Relaxed surfaces of Ba3Sb2O6 (P-1)

Miller indices refer to the conventional cell with roughly a = 6.2 Å, b = 9.8 Å, c = 12.2 Å, alpha = 105.2°, beta = 90.3°, gamma = 108.0°. A slab's termination, or an adsorbate's site, needn't be the most stable one. Unless it was free, the lattice is the bulk crystal's, which may come from another functional.

A (010) slab (9 Ba, 18 O and 6 Sb atoms), relaxed in r2SCAN with the first 23 atoms held:
33
Lattice="6.1663 0 0 0.0837 12.1591 0 0 0 28.4935" pbc="T T F"
Sb 6.109 1.779 9.991
O 0.423 12.057 10.13
Ba 3.116 11.444 10.53
O 4.31 1.771 10.746
Ba 6.225 8.84 11.112
O 0.94 2.396 11.55
O 3.324 4.951 12.005
Sb 3.191 6.901 12.114
O 4.61 10.394 12.562
Ba 0.095 4.91 12.693
O 1.669 10.227 12.653
Ba 3.141 2.56 12.998
Ba 0.02 0.211 13.303
O 4.696 7.053 13.342
O 1.755 6.886 13.433
Sb 3.174 10.379 13.882
O 2.957 0.17 13.991
O 5.342 2.725 14.446
Ba 0.14 8.44 14.884
O 1.972 3.35 15.25
Ba 3.249 5.836 15.465
O 5.942 5.223 15.866
Sb 0.172 3.342 16.005
O 2.853 10.921 7.485
Ba 0.259 10.988 7.858
Sb 3.182 9.086 8.007
O 4.644 9.571 9.226
O 1.689 9.213 9.264
O 4.679 8.068 16.731
O 1.722 7.712 16.767
Sb 3.184 8.198 17.987
Ba 6.108 6.296 18.139
O 3.51 6.364 18.508

A (010) slab with CO added as an adsorbate (9 Ba, 1 C, 19 O and 6 Sb atoms), relaxed in r2SCAN with the first 7 atoms held:
35
Lattice="6.1663 0 0 0.0837 12.1591 0 0 0 28.4935" pbc="T T F"
O 2.853 10.921 7.485
Ba 0.259 10.988 7.858
Sb 3.182 9.086 8.007
O 4.644 9.571 9.226
O 1.689 9.213 9.264
Sb 6.109 1.779 9.991
O 0.423 12.057 10.13
Ba 3.124 11.422 10.537
O 4.446 1.466 10.939
Ba 6.195 8.764 11.126
O 0.901 2.389 11.56
Sb 3.263 6.744 11.941
O 3.622 4.878 12.245
O 4.59 10.349 12.639
O 1.587 10.011 12.729
Ba 0.113 4.695 12.842
Ba 6.16 0.26 13.039
Ba 3.155 2.517 12.973
O 1.706 6.826 13.127
O 4.722 7.178 13.17
O 2.667 0.141 13.628
Sb 3.096 10.427 13.898
O 5.463 2.514 14.343
Ba 0.148 8.472 14.691
O 1.765 3.789 14.873
Ba 3.24 5.883 15.304
Sb 0.252 3.154 15.907
O 5.606 4.941 15.971
O 1.669 7.643 16.644
O 4.63 8.056 16.585
C 5.98 11.062 16.606
O 5.83 11.457 17.648
Sb 3.118 8.282 17.82
Ba 6.005 6.327 18.049
O 3.476 6.544 18.574

A (010) slab with CO added as an adsorbate (9 Ba, 1 C, 19 O and 6 Sb atoms), relaxed in r2SCAN with the first 7 atoms held:
35
Lattice="6.1663 0 0 0.0837 12.1591 0 0 0 28.4935" pbc="T T F"
O 2.853 10.921 7.485
Ba 0.259 10.988 7.858
Sb 3.182 9.086 8.007
O 4.644 9.571 9.226
O 1.689 9.213 9.264
Sb 6.109 1.779 9.991
O 0.423 12.057 10.13
Ba 3.122 11.418 10.538
O 4.448 1.463 10.94
Ba 6.191 8.748 11.125
O 0.902 2.386 11.56
Sb 3.257 6.732 11.953
O 3.617 4.87 12.274
O 4.583 10.338 12.637
O 1.572 9.993 12.737
Ba 0.111 4.68 12.859
Ba 6.154 0.261 13.013
Ba 3.152 2.504 12.985
O 1.698 6.82 13.136
O 4.721 7.177 13.173
O 2.654 0.126 13.612
Sb 3.087 10.414 13.895
O 5.464 2.487 14.333
Ba 0.14 8.436 14.716
O 1.76 3.756 14.882
Ba 3.239 5.846 15.304
Sb 0.242 3.118 15.908
O 5.599 4.907 15.961
O 1.665 7.592 16.639
O 4.608 7.989 16.566
Sb 3.113 8.257 17.801
Ba 6.018 6.276 18.067
O 3.463 6.526 18.598
C 2.1 5.005 20.031
O 2.922 4.513 20.632

A (010) slab with CO added as an adsorbate (9 Ba, 1 C, 19 O and 6 Sb atoms), relaxed in r2SCAN with the first 7 atoms held:
35
Lattice="6.1663 0 0 0.0837 12.1591 0 0 0 28.4935" pbc="T T F"
O 2.853 10.921 7.485
Ba 0.259 10.988 7.858
Sb 3.182 9.086 8.007
O 4.644 9.571 9.226
O 1.689 9.213 9.264
Sb 6.109 1.779 9.991
O 0.423 12.057 10.13
Ba 3.124 11.423 10.533
O 4.451 1.47 10.949
Ba 6.194 8.754 11.115
O 0.909 2.385 11.558
Sb 3.257 6.723 11.915
O 3.613 4.868 12.282
O 4.594 10.352 12.634
O 1.592 10.031 12.688
Ba 0.109 4.688 12.841
Ba 6.162 0.258 13.031
Ba 3.154 2.5 12.998
O 1.685 6.841 13.078
O 4.703 7.194 13.145
O 2.674 0.128 13.677
Sb 3.09 10.404 13.883
O 5.473 2.5 14.355
Ba 0.129 8.478 14.668
O 1.765 3.793 14.874
Ba 3.229 5.894 15.278
Sb 0.247 3.177 15.91
O 5.603 4.97 15.919
C 5.55 11.246 16.342
O 1.659 7.654 16.6
O 4.623 8.089 16.563
O 5.189 11.63 17.335
Sb 3.1 8.283 17.79
Ba 5.995 6.345 18.012
O 3.462 6.53 18.509

A (010) slab with H2O added as an adsorbate (9 Ba, 2 H, 19 O and 6 Sb atoms), relaxed in r2SCAN with the first 7 atoms held:
36
Lattice="6.1663 0 0 0.0837 12.1591 0 0 0 28.4935" pbc="T T F"
O 2.853 10.921 7.485
Ba 0.259 10.988 7.858
Sb 3.182 9.086 8.007
O 4.644 9.571 9.226
O 1.689 9.213 9.264
Sb 6.109 1.779 9.991
O 0.423 12.057 10.13
Ba 3.123 11.424 10.535
O 4.451 1.466 10.948
Ba 6.19 8.749 11.124
O 0.912 2.382 11.555
Sb 3.261 6.722 11.927
O 3.622 4.865 12.273
O 4.578 10.338 12.626
O 1.566 9.985 12.748
Ba 0.111 4.668 12.847
Ba 6.154 0.256 13.012
Ba 3.151 2.501 12.999
O 1.7 6.818 13.109
O 4.721 7.184 13.148
O 2.655 0.121 13.612
Sb 3.091 10.409 13.891
O 5.475 2.475 14.327
Ba 0.159 8.404 14.711
O 1.754 3.776 14.88
Ba 3.241 5.865 15.269
Sb 0.234 3.133 15.906
O 5.568 4.906 15.942
O 4.592 7.989 16.524
O 1.687 7.567 16.686
Sb 3.124 8.409 17.736
Ba 5.983 6.3 18.115
O 3.548 6.824 18.79
H 2.473 6.389 19.622
O 1.584 6.081 20.116
H 1.781 6.067 21.054

A (010) slab with H2O added as an adsorbate (9 Ba, 2 H, 19 O and 6 Sb atoms), relaxed in r2SCAN with the first 7 atoms held:
36
Lattice="6.1663 0 0 0.0837 12.1591 0 0 0 28.4935" pbc="T T F"
O 2.853 10.921 7.485
Ba 0.259 10.988 7.858
Sb 3.182 9.086 8.007
O 4.644 9.571 9.226
O 1.689 9.213 9.264
Sb 6.109 1.779 9.991
O 0.423 12.057 10.13
Ba 3.124 11.428 10.535
O 4.453 1.468 10.951
Ba 6.192 8.762 11.131
O 0.916 2.384 11.552
Sb 3.276 6.736 11.939
O 3.633 4.874 12.261
O 4.577 10.349 12.628
Ba 0.125 4.676 12.838
O 1.567 10.001 12.753
Ba 6.155 0.269 13.019
Ba 3.154 2.514 12.999
O 1.717 6.824 13.123
O 4.74 7.183 13.161
O 2.659 0.135 13.62
Sb 3.092 10.422 13.896
O 5.469 2.505 14.32
Ba 0.177 8.404 14.727
O 1.747 3.799 14.872
Ba 3.259 5.866 15.284
Sb 0.24 3.134 15.906
O 5.567 4.898 16
O 4.608 7.987 16.529
O 1.704 7.561 16.697
Sb 3.137 8.434 17.731
Ba 5.993 6.323 18.15
O 3.569 6.886 18.831
H 2.487 6.493 19.679
O 1.59 6.205 20.169
H 1.758 6.249 21.111

A (010) slab (9 Ba, 18 O and 6 Sb atoms), relaxed in r2SCAN with the first 7 atoms held:
33
Lattice="6.1663 0 0 0.0837 12.1591 0 0 0 28.4935" pbc="T T F"
O 2.853 10.921 7.485
Ba 0.259 10.988 7.858
Sb 3.182 9.086 8.007
O 4.644 9.571 9.226
O 1.689 9.213 9.264
Sb 6.109 1.779 9.991
O 0.423 12.057 10.13
Ba 3.122 11.418 10.536
O 4.445 1.462 10.935
Ba 6.192 8.751 11.126
O 0.898 2.386 11.562
Sb 3.26 6.74 11.969
O 3.62 4.875 12.267
O 4.586 10.339 12.641
O 1.578 9.996 12.732
Ba 0.112 4.685 12.864
Ba 6.154 0.264 13.014
Ba 3.154 2.509 12.977
O 1.703 6.819 13.154
O 4.727 7.173 13.189
O 2.654 0.131 13.611
Sb 3.089 10.419 13.895
O 5.458 2.488 14.338
Ba 0.143 8.446 14.72
O 1.757 3.755 14.876
Ba 3.237 5.841 15.322
Sb 0.245 3.113 15.909
O 5.602 4.902 15.978
O 1.665 7.595 16.641
O 4.622 7.995 16.577
Sb 3.116 8.238 17.817
Ba 5.999 6.292 18.059
O 3.472 6.501 18.576
